Relaxed structures: Fm-3m Al(111) on P-3m1 BaMg2Bi2(0001)

3 cells of Al(111) on 1 of BaMg2Bi2(0001), with [11-2] along [11-20]; the film is strained by −0.2% and −0.2% in the plane and +0.3% along its normal. The learned potential PET-MAD placed the film on the substrate, for up to three pairs of terminations. DFT then relaxed up to 6 Å on each side of the interface, with the rest of the substrate held and the rest of the film rigid, and the same atoms of each slab alone.

The interface (Al18Ba3Bi6Mg6), relaxed in r2SCAN+rVV10:
33
Lattice="4.8605 0 0 -2.4302 4.2093 0 0 0 50.4" pbc="T T F"
Mg 2.427 1.406 6.983
Bi -0.001 2.807 7.535
Ba 0.003 0.004 9.836
Bi 2.43 1.403 12.039
Mg 0 2.806 12.971
Mg 2.43 1.403 14.985
Bi 0 2.806 15.917
Ba 0 0 18.102
Bi 2.43 1.403 20.287
Mg 0 2.806 21.219
Mg 2.43 1.403 23.233
Bi 0 2.806 24.165
Ba 2.426 4.207 26.327
Bi 2.427 1.38 28.545
Mg -0.006 2.748 29.369
Al 2.343 2.238 31.624
Al -0.109 0.827 31.971
Al -0.106 3.667 32.045
Al 1.491 0.867 34.277
Al -0.956 2.248 34.256
Al 1.51 3.635 34.28
Al 3.118 0.844 36.617
Al 0.688 2.247 36.617
Al -1.742 3.65 36.617
Al -0.122 0.844 38.921
Al 2.308 2.247 38.921
Al -0.122 3.65 38.921
Al 1.503 0.84 41.221
Al -0.927 2.243 41.221
Al 1.503 3.646 41.221
Al 3.125 0.834 43.543
Al 0.694 2.237 43.543
Al -1.736 3.64 43.543

The strained slab of Fm-3m Al(111) alone (Al18), relaxed in r2SCAN+rVV10:
18
Lattice="4.8605 0 0 -2.4302 4.2093 0 0 0 25.6" pbc="T T F"
Al -0.129 0.86 6.963
Al 2.301 2.263 6.963
Al -0.129 3.666 6.963
Al 1.485 0.85 9.309
Al -0.945 2.253 9.309
Al 1.485 3.656 9.309
Al 3.11 0.858 11.648
Al 0.68 2.261 11.648
Al -1.75 3.664 11.648
Al -0.13 0.858 13.952
Al 2.3 2.261 13.952
Al -0.13 3.664 13.952
Al 1.495 0.853 16.253
Al -0.935 2.256 16.253
Al 1.495 3.659 16.253
Al 3.116 0.847 18.574
Al 0.686 2.25 18.574
Al -1.744 3.653 18.574
